Relaxed point defects in MgZrO3 (R3c)

Each is one defect in a periodic cell, named by the atoms that it adds and removes. Nearby atoms may have rearranged, and its site needn't be the most stable one. Unless it was free, the lattice is the bulk crystal's, which may come from another functional.

Zr in place of one O atom (Mg16O47Zr17, charge +4), loosely relaxed in r2SCAN:
80
Lattice="-5.288 -9.1591 0 -10.576 0 0 -5.288 -3.053 -9.491" pbc="T T T"
Zr -13.21 -10.719 -9.464
Mg -18.496 -7.623 -9.488
Mg -13.206 -7.621 -9.476
Mg -15.831 -3.066 -9.471
Mg -10.595 -3.057 -9.479
Zr -18.514 -10.629 -8.837
Zr -15.881 -6.143 -8.829
Zr -10.515 -6.101 -8.832
O -14.861 -10.814 -7.964
O -9.78 -10.837 -7.951
O -12.478 -9.169 -7.953
O -17.717 -8.98 -7.977
O -9.483 -7.613 -7.978
O -12.41 -6.267 -7.97
O -7.132 -6.265 -7.971
O -15.099 -4.409 -7.988
O -12.124 -3.015 -7.967
O -14.783 -7.652 -7.933
O -9.757 -4.399 -7.939
O -6.976 -2.886 -7.948
Mg -15.93 -9.139 -7.154
Mg -10.496 -9.103 -7.168
Mg -7.891 -4.624 -7.154
Mg -13.217 -4.552 -7.146
Zr -13.193 -10.63 -6.705
Zr -7.92 -7.618 -6.469
Zr -13.221 -7.444 -6.457
Zr -10.681 -3.139 -6.453
Zr -5.137 -3.107 -6.453
O -16.561 -10.527 -5.639
O -9.01 -9.158 -5.627
O -16.621 -7.798 -5.622
O -11.404 -7.841 -5.646
O -14.069 -5.864 -5.625
O -8.709 -5.91 -5.627
O -11.653 -4.655 -5.626
O -6.363 -4.498 -5.629
O -13.913 -3.173 -5.623
O -14.067 -9.225 -5.517
O -8.722 -2.99 -5.541
Mg -18.473 -10.649 -4.79
Mg -10.558 -6.134 -4.777
Mg -5.312 -6.086 -4.772
Zr -10.572 -9.164 -4.087
Zr -15.869 -9.14 -4.064
Zr -13.216 -4.569 -4.067
Zr -7.924 -4.58 -4.078
Mg -7.961 -1.544 -4.138
O -7.145 -9.332 -3.316
O -15.02 -7.47 -3.292
O -9.812 -7.456 -3.327
O -12.186 -6.123 -3.25
O -6.84 -6.089 -3.312
O -9.793 -4.692 -3.294
O -12.379 -2.903 -3.253
O -4.258 -1.572 -3.317
O -4.497 -4.691 -3.244
O -12.331 -9.351 -3.061
O -7.209 -2.967 -3.039
O -9.554 -1.427 -3.042
Mg -7.939 -7.621 -2.787
Mg -13.216 -7.665 -2.35
Mg -10.538 -3.043 -2.34
Mg -5.312 -3.027 -2.345
Zr -10.642 -6.076 -1.79
Zr -5.217 -6.05 -1.782
Zr -2.622 -1.609 -1.798
Zr -7.926 -1.525 -1.464
O -8.834 -9.044 -1.048
O -6.249 -7.71 -1.033
O -8.692 -6.166 -1.027
O -13.998 -6.246 -0.866
O -11.364 -4.421 -0.866
O -3.695 -3.052 -0.869
O -13.996 -8.974 -0.785
O -11.584 -7.585 -0.811
O -6.053 -4.482 -0.795
O -9.005 -3.064 -0.775
O -11.433 -1.661 -0.801
O -6.054 -1.69 -0.779

Zr in place of one O atom (Mg16O47Zr17, charge +6), loosely relaxed in r2SCAN:
80
Lattice="-5.288 -9.1591 0 -10.576 0 0 -5.288 -3.053 -9.491" pbc="T T T"
Mg -13.174 -7.64 -9.474
Mg -7.94 -7.621 -9.472
Mg -10.581 -3.053 -9.462
Zr -15.896 -6.208 -8.857
Zr -18.492 -10.629 -8.838
Zr -10.492 -6.068 -8.847
O -14.982 -4.468 -8.051
O -12.478 -9.222 -8.005
O -17.745 -8.975 -7.957
O -9.476 -7.574 -7.97
O -12.104 -3.018 -7.952
O -14.88 -10.767 -7.931
O -9.806 -10.843 -7.927
O -14.78 -7.681 -7.905
O -12.356 -6.348 -7.924
O -7.11 -6.262 -7.939
O -9.753 -4.363 -7.918
O -6.951 -2.858 -7.847
Mg -10.494 -9.065 -7.266
Mg -13.113 -4.626 -7.159
Mg -15.987 -9.111 -7.094
Mg -7.897 -4.63 -7.137
Zr -13.34 -10.621 -6.768
Zr -5.03 -3.273 -6.633
Zr -7.952 -7.611 -6.445
Zr -13.264 -7.48 -6.449
Zr -10.718 -3.14 -6.415
O -11.543 -8.315 -5.654
O -13.888 -3.204 -5.658
O -16.591 -10.527 -5.618
O -9.067 -9.161 -5.625
O -16.656 -7.778 -5.603
O -14.07 -5.869 -5.64
O -8.703 -5.875 -5.607
O -11.642 -4.701 -5.63
O -6.344 -4.433 -5.627
O -14.155 -9.244 -5.506
O -8.707 -2.94 -5.506
Mg -7.941 -10.658 -4.804
Mg -5.311 -6.073 -4.771
Mg -10.497 -6.018 -4.69
Zr -13.211 -4.578 -4.064
Zr -7.898 -4.534 -4.065
Mg -8.157 -1.463 -4.113
Zr -15.945 -9.099 -4.039
Zr -10.513 -9.076 -3.975
O -7.224 -9.308 -3.322
O -15.017 -7.45 -3.303
O -9.764 -7.385 -3.318
O -12.138 -6.14 -3.271
O -6.815 -6.039 -3.313
O -9.77 -4.656 -3.27
O -12.391 -2.903 -3.26
O -4.288 -1.59 -3.349
O -4.481 -4.68 -3.249
O -12.344 -9.354 -3.107
O -7.199 -2.865 -3.119
O -9.644 -1.367 -2.962
Mg -7.899 -7.554 -2.777
Mg -13.215 -7.668 -2.367
Mg -5.316 -3.022 -2.366
Mg -10.557 -3.03 -2.342
Zr -10.628 -6.063 -1.752
Zr -5.182 -6.017 -1.8
Zr -2.635 -1.611 -1.806
Zr -7.905 -1.543 -1.467
O -6.219 -7.735 -1.101
O -8.834 -9.049 -1.02
O -8.662 -6.193 -1.029
O -13.986 -6.251 -0.853
O -11.381 -4.42 -0.856
O -3.695 -3.052 -0.872
O -13.941 -8.971 -0.789
O -11.557 -7.578 -0.793
O -6.045 -4.46 -0.816
O -8.987 -3.086 -0.778
O -11.458 -1.674 -0.771
O -6.046 -1.674 -0.774
Mg -10.491 -0.041 -0.128
Zr -7.836 -7.676 -0.01

Zr in place of one O atom (Mg16O47Zr17, charge -2), loosely relaxed in r2SCAN:
80
Lattice="-5.288 -9.1591 0 -10.576 0 0 -5.288 -3.053 -9.491" pbc="T T T"
Mg -15.826 -12.191 -9.468
Mg -13.193 -7.621 -9.473
Mg -15.842 -3.09 -9.459
Zr -13.162 -10.664 -9.191
Zr -18.461 -10.655 -8.834
Zr -15.847 -6.152 -8.815
Zr -10.55 -6.099 -8.815
O -12.291 -8.978 -8.106
O -9.703 -10.875 -8.048
O -17.666 -8.985 -7.977
O -14.78 -7.669 -7.967
O -9.454 -7.628 -8.038
O -7.135 -6.263 -7.999
O -12.397 -6.212 -8.031
O -15.035 -4.477 -8.044
O -9.738 -4.419 -7.965
O -12.161 -3.069 -8
O -6.867 -3.048 -7.988
O -15 -10.821 -7.944
Mg -10.452 -9.171 -7.246
Mg -15.855 -9.141 -7.075
Mg -13.238 -4.618 -7.087
Mg -7.886 -4.607 -7.136
Zr -12.967 -10.582 -6.599
Zr -13.073 -7.725 -6.483
Zr -7.93 -7.61 -6.47
Zr -10.61 -3.018 -6.482
Zr -5.283 -3.036 -6.465
O -8.964 -9.148 -5.67
O -11.207 -7.562 -5.687
O -16.702 -10.541 -5.599
O -16.673 -7.775 -5.601
O -13.991 -5.964 -5.576
O -8.691 -5.915 -5.635
O -6.34 -4.667 -5.642
O -11.618 -4.556 -5.608
O -13.978 -3.19 -5.602
O -14.372 -9.238 -5.469
O -8.804 -3.143 -5.496
Mg -15.825 -6.122 -4.776
Mg -7.984 -10.667 -4.745
Mg -10.505 -6.026 -4.729
Zr -10.763 -9.202 -4.349
Mg -8.06 -1.534 -4.201
Zr -15.888 -9.128 -4.064
Zr -13.24 -4.587 -4.146
Zr -7.846 -4.536 -4.13
O -7.197 -9.312 -3.286
O -9.844 -7.454 -3.306
O -6.871 -6.117 -3.265
O -9.741 -4.689 -3.272
O -4.523 -4.693 -3.25
O -4.309 -1.52 -3.332
O -15.044 -7.454 -3.247
O -12.192 -6.081 -3.22
O -12.429 -2.906 -3.234
O -12.424 -9.325 -3.066
O -7.23 -2.934 -2.996
O -9.611 -1.453 -3.024
Mg -8.014 -7.638 -2.557
Mg -5.295 -3.004 -2.359
Mg -13.218 -7.627 -2.34
Mg -10.587 -3.07 -2.327
Zr -10.574 -6.126 -1.807
Zr -5.268 -6.07 -1.763
Zr -2.659 -1.541 -1.792
Zr -7.916 -1.509 -1.489
O -8.788 -9.028 -0.978
O -6.233 -7.69 -0.985
O -8.705 -6.172 -0.991
O -14.003 -6.231 -0.874
O -11.354 -4.44 -0.883
O -6.053 -4.421 -0.858
O -3.698 -3.043 -0.888
O -14.014 -8.961 -0.827
O -11.594 -7.612 -0.838
O -9 -3.069 -0.804
O -11.434 -1.688 -0.834
O -6.035 -1.655 -0.795
Mg -13.193 -4.56 -0.02

Zr in place of one O atom (Mg16O47Zr17, charge -4, atomic moments summing to 1.4 μB), loosely relaxed in r2SCAN:
80
Lattice="-5.288 -9.1591 0 -10.576 0 0 -5.288 -3.053 -9.491" pbc="T T T"
Mg -15.822 -12.185 -9.466
Mg -13.189 -7.606 -9.468
Mg -5.285 -3.087 -9.411
Zr -13.185 -10.651 -9.189
Zr -18.47 -10.657 -8.833
Zr -15.842 -6.128 -8.818
Zr -10.549 -6.099 -8.81
O -12.275 -8.949 -8.133
O -9.708 -10.859 -8.023
O -15.06 -10.812 -7.968
O -17.662 -8.98 -7.987
O -14.791 -7.657 -7.967
O -9.45 -7.637 -8.041
O -7.131 -6.254 -8.012
O -12.399 -6.202 -8.032
O -15.037 -4.47 -8.021
O -9.728 -4.414 -7.972
O -12.185 -3.081 -8.011
O -6.903 -3.05 -7.996
Mg -10.478 -9.159 -7.26
Mg -15.861 -9.13 -7.071
Mg -13.262 -4.62 -7.073
Mg -7.872 -4.604 -7.149
Zr -13.049 -10.564 -6.657
Zr -13.084 -7.747 -6.489
Zr -7.934 -7.612 -6.474
Zr -10.618 -3.014 -6.494
Zr -5.326 -2.922 -6.399
O -11.193 -7.624 -5.705
O -6.344 -4.653 -5.653
O -16.715 -10.533 -5.599
O -8.916 -9.131 -5.644
O -16.676 -7.755 -5.597
O -14 -5.965 -5.575
O -8.692 -5.91 -5.649
O -11.598 -4.594 -5.614
O -13.932 -3.196 -5.602
O -14.406 -9.244 -5.475
O -8.816 -3.134 -5.491
Mg -15.823 -6.104 -4.778
Mg -7.986 -10.674 -4.728
Mg -10.496 -6.078 -4.734
Zr -10.787 -9.348 -4.451
Zr -13.227 -4.576 -4.165
Zr -7.836 -4.51 -4.151
Mg -8.035 -1.537 -4.207
Zr -15.887 -9.124 -4.062
O -7.186 -9.311 -3.276
O -9.82 -7.439 -3.293
O -6.863 -6.11 -3.269
O -9.742 -4.688 -3.282
O -4.512 -4.693 -3.251
O -4.239 -1.548 -3.253
O -15.033 -7.45 -3.248
O -12.192 -6.096 -3.228
O -12.395 -2.917 -3.222
O -12.433 -9.353 -3.029
O -9.607 -1.458 -3.034
O -7.255 -2.954 -2.942
Mg -8.006 -7.642 -2.564
Mg -5.29 -3.01 -2.366
Mg -13.206 -7.635 -2.346
Mg -10.57 -3.075 -2.32
Zr -10.558 -6.141 -1.835
Zr -5.275 -6.076 -1.761
Zr -2.668 -1.545 -1.787
Zr -7.906 -1.487 -1.482
O -8.794 -9.033 -0.982
O -6.22 -7.695 -0.989
O -8.698 -6.141 -0.993
O -13.998 -6.228 -0.87
O -11.348 -4.442 -0.891
O -6.042 -4.416 -0.859
O -3.69 -3.063 -0.871
O -14.043 -8.95 -0.816
O -11.605 -7.618 -0.842
O -9 -3.063 -0.8
O -11.416 -1.682 -0.825
O -6.022 -1.655 -0.788
Mg -13.176 -4.56 -0.021

Zr in place of one O atom (Mg16O47Zr17, charge +3, atomic moments summing to 0.8 μB), loosely relaxed in r2SCAN:
80
Lattice="-5.288 -9.1591 0 -10.576 0 0 -5.288 -3.053 -9.491" pbc="T T T"
Mg -18.497 -7.622 -9.486
Mg -13.205 -7.619 -9.485
Mg -15.844 -3.059 -9.48
Mg -10.587 -3.053 -9.477
Zr -13.229 -10.7 -9.343
Zr -18.505 -10.638 -8.839
Zr -15.876 -6.138 -8.837
Zr -10.523 -6.099 -8.836
O -9.768 -10.838 -7.962
O -12.436 -9.095 -7.951
O -17.707 -8.988 -7.971
O -14.784 -7.646 -7.955
O -9.479 -7.608 -7.98
O -12.409 -6.257 -7.978
O -7.125 -6.267 -7.969
O -15.065 -4.423 -8.005
O -9.759 -4.412 -7.95
O -12.139 -3.031 -7.98
O -6.918 -2.97 -7.961
O -14.944 -10.831 -7.943
Mg -10.483 -9.103 -7.163
Mg -15.902 -9.141 -7.132
Mg -13.2 -4.561 -7.139
Mg -7.903 -4.635 -7.138
Zr -13.116 -10.655 -6.731
Zr -7.914 -7.624 -6.462
Zr -13.219 -7.471 -6.465
Zr -10.664 -3.102 -6.464
Zr -5.137 -3.129 -6.473
O -16.595 -10.525 -5.62
O -14.133 -9.198 -5.572
O -9.008 -9.16 -5.627
O -16.625 -7.785 -5.62
O -11.4 -7.83 -5.633
O -14.059 -5.875 -5.627
O -8.708 -5.923 -5.624
O -11.642 -4.637 -5.627
O -6.352 -4.513 -5.619
O -13.916 -3.175 -5.619
O -8.73 -3.049 -5.565
Mg -18.484 -10.653 -4.771
Mg -10.559 -6.126 -4.772
Mg -5.303 -6.085 -4.758
Mg -7.983 -1.536 -4.194
Zr -10.573 -9.16 -4.088
Zr -15.877 -9.132 -4.075
Zr -13.21 -4.567 -4.073
Zr -7.929 -4.583 -4.081
O -7.15 -9.317 -3.303
O -15.025 -7.469 -3.284
O -9.8 -7.457 -3.317
O -12.18 -6.118 -3.252
O -6.848 -6.092 -3.299
O -9.795 -4.691 -3.287
O -4.261 -1.563 -3.306
O -4.491 -4.699 -3.244
O -12.395 -2.897 -3.246
O -12.35 -9.343 -3.09
O -7.209 -2.954 -3.069
O -9.561 -1.432 -3.068
Mg -7.939 -7.618 -2.656
Mg -13.215 -7.655 -2.353
Mg -5.311 -3.036 -2.353
Mg -10.552 -3.038 -2.345
Zr -10.628 -6.077 -1.782
Zr -5.231 -6.065 -1.769
Zr -2.632 -1.583 -1.78
Zr -7.926 -1.52 -1.497
O -8.821 -9.034 -1.023
O -6.273 -7.689 -1.007
O -8.702 -6.17 -1.015
O -14 -6.244 -0.864
O -11.366 -4.422 -0.867
O -3.693 -3.049 -0.869
O -14.003 -8.974 -0.804
O -11.592 -7.593 -0.828
O -6.055 -4.468 -0.816
O -9.001 -3.062 -0.798
O -11.421 -1.668 -0.818
O -6.057 -1.684 -0.796

Zr in place of one O atom (Mg16O47Zr17, charge +1, atomic moments summing to 0.7 μB), loosely relaxed in r2SCAN:
80
Lattice="-5.288 -9.1591 0 -10.576 0 0 -5.288 -3.053 -9.491" pbc="T T T"
Mg -15.862 -12.201 -9.484
Mg -18.489 -7.62 -9.489
Mg -13.207 -7.631 -9.483
Mg -15.858 -3.061 -9.473
Zr -13.231 -10.674 -9.266
Zr -18.498 -10.646 -8.836
Zr -15.861 -6.124 -8.832
Zr -10.538 -6.105 -8.828
O -14.983 -10.837 -7.951
O -9.754 -10.834 -7.993
O -17.69 -8.994 -7.969
O -12.409 -9.037 -7.981
O -14.786 -7.641 -7.969
O -9.479 -7.616 -7.985
O -7.125 -6.272 -7.982
O -12.416 -6.232 -7.987
O -15.047 -4.44 -8.027
O -9.75 -4.424 -7.965
O -12.152 -3.043 -7.997
O -6.894 -3.026 -8.011
Mg -15.862 -9.148 -7.122
Mg -10.494 -9.117 -7.147
Mg -7.9 -4.643 -7.135
Mg -13.226 -4.542 -7.114
Zr -13.016 -10.696 -6.684
Zr -7.908 -7.627 -6.46
Zr -13.188 -7.518 -6.474
Zr -10.623 -3.064 -6.486
Zr -5.23 -3.089 -6.473
O -16.618 -10.525 -5.61
O -14.185 -9.177 -5.57
O -8.981 -9.147 -5.622
O -16.627 -7.78 -5.618
O -11.368 -7.745 -5.634
O -14.038 -5.91 -5.625
O -8.713 -5.934 -5.629
O -11.63 -4.597 -5.628
O -6.361 -4.58 -5.618
O -13.936 -3.183 -5.602
O -8.759 -3.115 -5.528
Mg -18.497 -10.666 -4.764
Mg -10.56 -6.096 -4.763
Mg -5.288 -6.091 -4.755
Mg -7.984 -1.541 -4.217
Zr -10.597 -9.178 -4.122
Zr -15.872 -9.134 -4.084
Zr -7.921 -4.589 -4.086
Zr -13.218 -4.547 -4.103
O -7.147 -9.312 -3.293
O -15.028 -7.47 -3.275
O -9.803 -7.451 -3.322
O -12.185 -6.1 -3.254
O -6.853 -6.11 -3.284
O -9.793 -4.689 -3.285
O -4.267 -1.555 -3.3
O -4.494 -4.705 -3.246
O -12.404 -2.892 -3.236
O -12.365 -9.335 -3.09
O -7.204 -2.956 -3.067
O -9.562 -1.441 -3.073
Mg -7.957 -7.628 -2.569
Mg -13.211 -7.638 -2.353
Mg -5.302 -3.042 -2.352
Mg -10.565 -3.043 -2.342
Zr -10.615 -6.086 -1.788
Zr -5.247 -6.081 -1.759
Zr -2.637 -1.555 -1.765
Zr -7.927 -1.516 -1.503
O -8.82 -9.034 -1.022
O -6.264 -7.68 -1
O -8.722 -6.154 -1.018
O -13.999 -6.238 -0.866
O -11.365 -4.425 -0.873
O -3.693 -3.047 -0.868
O -14.013 -8.973 -0.818
O -11.604 -7.601 -0.844
O -6.055 -4.455 -0.828
O -8.994 -3.066 -0.813
O -11.409 -1.676 -0.839
O -6.056 -1.68 -0.802

Zr in place of one O atom (Mg16O47Zr17, charge +5, atomic moments summing to 0.4 μB), loosely relaxed in r2SCAN:
80
Lattice="-5.288 -9.1591 0 -10.576 0 0 -5.288 -3.053 -9.491" pbc="T T T"
Zr -13.166 -10.702 -9.483
Mg -13.195 -7.612 -9.472
Mg -7.932 -7.622 -9.481
Mg -10.583 -3.052 -9.471
Zr -18.51 -10.633 -8.841
Zr -15.888 -6.171 -8.838
Zr -10.51 -6.085 -8.843
O -17.732 -8.984 -7.969
O -9.473 -7.589 -7.981
O -12.392 -6.299 -7.958
O -7.121 -6.272 -7.952
O -15.061 -4.424 -7.999
O -12.12 -3.019 -7.961
O -14.863 -10.79 -7.944
O -9.802 -10.833 -7.945
O -12.46 -9.198 -7.933
O -14.777 -7.665 -7.925
O -9.759 -4.383 -7.928
O -6.97 -2.889 -7.926
Mg -10.492 -9.066 -7.212
Mg -13.18 -4.59 -7.153
Mg -15.953 -9.128 -7.137
Mg -7.899 -4.641 -7.145
Zr -13.266 -10.67 -6.737
Zr -7.932 -7.623 -6.46
Zr -5.095 -3.174 -6.531
Zr -13.229 -7.465 -6.448
Zr -10.711 -3.149 -6.435
O -16.567 -10.528 -5.633
O -9.053 -9.177 -5.637
O -11.409 -7.912 -5.625
O -16.631 -7.796 -5.621
O -14.069 -5.873 -5.633
O -8.708 -5.91 -5.615
O -11.657 -4.681 -5.626
O -6.364 -4.471 -5.632
O -13.907 -3.19 -5.639
O -14.064 -9.244 -5.505
O -8.729 -2.989 -5.519
Mg -18.493 -10.658 -4.793
Mg -10.555 -6.129 -4.769
Mg -5.313 -6.081 -4.777
Zr -15.896 -9.124 -4.058
Zr -13.212 -4.579 -4.064
Zr -7.926 -4.573 -4.068
Mg -8.052 -1.515 -4.131
Zr -10.538 -9.103 -4.032
O -7.173 -9.326 -3.325
O -15.018 -7.462 -3.3
O -9.776 -7.435 -3.303
O -12.166 -6.132 -3.251
O -6.828 -6.071 -3.315
O -9.794 -4.686 -3.281
O -4.492 -4.684 -3.25
O -12.389 -2.905 -3.255
O -4.269 -1.568 -3.328
O -12.336 -9.35 -3.099
O -7.207 -2.926 -3.08
O -9.592 -1.405 -3.012
Mg -7.904 -7.601 -2.775
Mg -13.216 -7.667 -2.36
Mg -5.314 -3.02 -2.362
Mg -10.549 -3.036 -2.34
Zr -10.639 -6.063 -1.772
Zr -5.199 -6.03 -1.795
Zr -2.628 -1.607 -1.799
Zr -7.917 -1.531 -1.469
O -6.238 -7.716 -1.066
O -8.821 -9.034 -1.03
O -8.68 -6.16 -1.017
O -13.992 -6.248 -0.863
O -11.371 -4.418 -0.854
O -3.696 -3.05 -0.873
O -13.979 -8.975 -0.789
O -11.574 -7.584 -0.804
O -6.052 -4.474 -0.804
O -9 -3.063 -0.774
O -11.442 -1.669 -0.789
O -6.048 -1.679 -0.783
Mg -10.528 -0.024 -0.036

Zr in place of one O atom (Mg16O47Zr17, charge -1, atomic moments summing to 0.7 μB), relaxed in r2SCAN:
80
Lattice="-5.288 -9.1591 0 -10.576 0 0 -5.288 -3.053 -9.491" pbc="T T T"
Mg -15.826 -12.196 -9.467
Mg -13.201 -7.625 -9.47
Mg -15.838 -3.089 -9.471
Zr -13.165 -10.67 -9.208
Zr -18.463 -10.655 -8.832
Zr -15.849 -6.15 -8.815
Zr -10.55 -6.1 -8.816
O -12.359 -8.991 -8.07
O -9.713 -10.865 -8.047
O -17.676 -8.987 -7.972
O -14.783 -7.662 -7.965
O -9.469 -7.635 -8.026
O -7.13 -6.266 -7.986
O -12.401 -6.221 -8.018
O -15.036 -4.465 -8.037
O -9.741 -4.423 -7.964
O -12.147 -3.06 -7.993
O -6.876 -3.072 -8.01
O -14.976 -10.813 -7.942
Mg -10.472 -9.173 -7.215
Mg -15.863 -9.138 -7.083
Mg -13.228 -4.609 -7.09
Mg -7.891 -4.613 -7.13
Zr -12.98 -10.619 -6.647
Zr -13.087 -7.687 -6.466
Zr -7.936 -7.618 -6.467
Zr -5.264 -3.051 -6.492
Zr -10.611 -3.034 -6.477
O -8.974 -9.16 -5.656
O -11.23 -7.605 -5.674
O -16.681 -10.54 -5.601
O -16.675 -7.764 -5.601
O -14 -5.953 -5.581
O -8.697 -5.919 -5.624
O -11.612 -4.563 -5.608
O -6.356 -4.599 -5.61
O -13.97 -3.19 -5.611
O -14.354 -9.222 -5.521
O -8.754 -3.123 -5.517
Mg -7.966 -10.676 -4.751
Mg -15.839 -6.1 -4.774
Mg -10.525 -6.041 -4.735
Zr -10.698 -9.182 -4.256
Mg -8.048 -1.509 -4.215
Zr -15.893 -9.119 -4.073
Zr -13.239 -4.583 -4.135
Zr -7.888 -4.568 -4.095
O -7.192 -9.314 -3.292
O -15.04 -7.456 -3.253
O -9.836 -7.454 -3.312
O -6.867 -6.116 -3.266
O -9.769 -4.684 -3.274
O -4.308 -1.526 -3.329
O -12.188 -6.09 -3.228
O -4.514 -4.694 -3.243
O -12.43 -2.903 -3.236
O -12.403 -9.318 -3.07
O -7.214 -2.927 -3.056
O -9.598 -1.441 -3.044
Mg -8.001 -7.639 -2.559
Mg -5.298 -3.016 -2.359
Mg -13.22 -7.628 -2.34
Mg -10.587 -3.053 -2.331
Zr -10.59 -6.111 -1.791
Zr -5.255 -6.073 -1.76
Zr -2.649 -1.547 -1.78
Zr -7.915 -1.515 -1.494
O -8.794 -9.028 -0.993
O -6.232 -7.693 -0.99
O -8.705 -6.174 -1.008
O -13.995 -6.236 -0.872
O -11.36 -4.434 -0.877
O -6.06 -4.431 -0.853
O -3.7 -3.044 -0.883
O -14.004 -8.973 -0.825
O -11.59 -7.612 -0.836
O -8.996 -3.071 -0.814
O -11.424 -1.69 -0.841
O -6.038 -1.662 -0.801
Mg -13.199 -4.561 -0.013

Zr in place of one O atom (Mg16O47Zr17, charge -3, atomic moments summing to 0.7 μB), loosely relaxed in r2SCAN:
80
Lattice="-5.288 -9.1591 0 -10.576 0 0 -5.288 -3.053 -9.491" pbc="T T T"
Mg -15.821 -12.185 -9.465
Mg -13.203 -7.617 -9.47
Mg -15.844 -3.1 -9.427
Zr -13.15 -10.672 -9.193
Zr -18.464 -10.655 -8.84
Zr -15.845 -6.134 -8.817
Zr -10.549 -6.094 -8.808
O -12.335 -8.967 -8.109
O -9.709 -10.869 -8.038
O -15.019 -10.805 -7.956
O -17.669 -8.984 -7.982
O -14.787 -7.658 -7.96
O -9.46 -7.639 -8.043
O -7.136 -6.266 -8.006
O -12.399 -6.205 -8.025
O -15.032 -4.474 -8.028
O -9.735 -4.416 -7.964
O -12.17 -3.071 -8.005
O -6.896 -3.062 -7.997
Mg -10.48 -9.165 -7.271
Mg -15.864 -9.128 -7.077
Mg -13.262 -4.614 -7.078
Mg -7.874 -4.608 -7.149
Zr -13.012 -10.571 -6.639
Zr -13.078 -7.725 -6.475
Zr -7.938 -7.611 -6.472
Zr -10.629 -3.025 -6.484
Zr -5.316 -2.936 -6.422
O -8.948 -9.142 -5.669
O -11.196 -7.6 -5.702
O -16.708 -10.537 -5.598
O -16.684 -7.761 -5.598
O -13.993 -5.97 -5.575
O -8.687 -5.907 -5.645
O -11.596 -4.584 -5.613
O -6.336 -4.645 -5.648
O -13.933 -3.201 -5.601
O -14.388 -9.232 -5.482
O -8.824 -3.12 -5.495
Mg -15.825 -6.107 -4.785
Mg -7.999 -10.67 -4.737
Mg -10.494 -6.065 -4.727
Zr -10.791 -9.31 -4.428
Zr -13.23 -4.572 -4.155
Mg -8.059 -1.537 -4.201
Zr -15.892 -9.126 -4.064
Zr -7.836 -4.513 -4.149
O -7.189 -9.305 -3.278
O -15.039 -7.453 -3.251
O -9.828 -7.449 -3.301
O -6.864 -6.104 -3.268
O -9.735 -4.689 -3.279
O -4.25 -1.534 -3.254
O -12.19 -6.091 -3.229
O -4.514 -4.688 -3.248
O -12.399 -2.913 -3.222
O -12.428 -9.35 -3.052
O -7.239 -2.943 -2.966
O -9.613 -1.453 -3.029
Mg -8.014 -7.633 -2.575
Mg -13.205 -7.636 -2.352
Mg -5.29 -3.002 -2.357
Mg -10.573 -3.076 -2.319
Zr -10.561 -6.141 -1.83
Zr -5.263 -6.069 -1.771
Zr -2.667 -1.547 -1.792
Zr -7.909 -1.499 -1.479
O -8.786 -9.029 -0.964
O -6.215 -7.687 -0.976
O -8.695 -6.17 -0.993
O -13.998 -6.23 -0.876
O -11.347 -4.447 -0.888
O -3.695 -3.053 -0.868
O -14.026 -8.954 -0.824
O -11.599 -7.619 -0.841
O -6.05 -4.427 -0.848
O -8.999 -3.069 -0.807
O -11.42 -1.687 -0.826
O -6.026 -1.654 -0.786
Mg -13.18 -4.56 -0.022

Zr in place of one Mg atom (Mg15O48Zr17, charge +2), loosely relaxed in r2SCAN:
80
Lattice="-5.288 -9.1591 0 -10.576 0 0 -5.288 -3.053 -9.491" pbc="T T T"
Mg -7.956 -7.621 -9.489
Zr -18.391 -10.628 -8.824
Zr -13.325 -10.613 -8.824
Zr -15.872 -6.23 -8.824
Zr -10.575 -6.104 -8.828
O -9.74 -10.875 -8.003
O -15.114 -10.82 -7.977
O -17.678 -8.976 -7.976
O -12.411 -9.014 -7.987
O -14.797 -7.675 -7.977
O -9.517 -7.635 -7.991
O -12.429 -6.255 -7.99
O -7.138 -6.24 -7.986
O -15.123 -4.443 -8.002
O -9.778 -4.423 -7.99
O -12.176 -3.06 -7.987
O -6.863 -2.996 -8.002
Mg -15.863 -9.157 -7.06
Mg -10.567 -9.158 -7.124
Mg -13.222 -4.585 -7.123
Mg -7.934 -4.57 -7.125
Zr -13.202 -7.627 -6.461
Zr -7.942 -7.618 -6.46
Zr -10.581 -3.068 -6.461
Zr -5.287 -3.051 -6.365
O -16.653 -10.545 -5.609
O -11.376 -10.534 -5.617
O -8.982 -9.163 -5.625
O -14.267 -9.147 -5.609
O -16.67 -7.78 -5.608
O -11.363 -7.778 -5.608
O -14.02 -5.954 -5.625
O -8.731 -5.95 -5.608
O -11.631 -4.584 -5.609
O -6.337 -4.584 -5.616
O -14.011 -3.195 -5.616
O -8.722 -3.196 -5.625
Mg -18.493 -10.675 -4.757
Mg -13.232 -10.677 -4.758
Mg -15.861 -6.121 -4.757
Mg -10.575 -6.104 -4.749
Zr -15.862 -9.158 -4.108
Zr -10.582 -9.136 -4.111
Zr -13.197 -4.582 -4.11
Zr -7.946 -4.594 -4.111
O -7.129 -2.913 -3.252
O -4.246 -1.524 -3.252
O -12.417 -9.309 -3.235
O -7.123 -9.306 -3.219
O -15.073 -7.494 -3.219
O -9.781 -7.484 -3.234
O -12.166 -6.102 -3.234
O -6.877 -6.097 -3.236
O -9.778 -4.728 -3.234
O -4.485 -4.717 -3.25
O -12.428 -2.906 -3.235
O -9.528 -1.516 -3.22
Mg -13.213 -7.63 -2.385
Mg -7.933 -7.626 -2.386
Mg -10.577 -3.058 -2.388
Mg -5.286 -3.051 -2.372
Zr -5.258 -6.028 -1.776
Zr -7.88 -1.589 -1.776
Zr -2.724 -1.538 -1.776
Zr -10.574 -6.105 -1.747
O -14 -9.033 -0.859
O -8.701 -9.007 -0.853
O -11.624 -7.635 -0.863
O -6.328 -7.607 -0.857
O -14.026 -6.278 -0.851
O -8.725 -6.247 -0.863
O -11.376 -4.432 -0.863
O -6.083 -4.416 -0.874
O -3.707 -3.059 -0.874
O -8.998 -3.03 -0.851
O -11.4 -1.675 -0.855
O -6.071 -1.68 -0.874
Zr -15.861 -9.157 -0.016
Mg -7.91 -4.561 0
Mg -5.282 -0.026 0
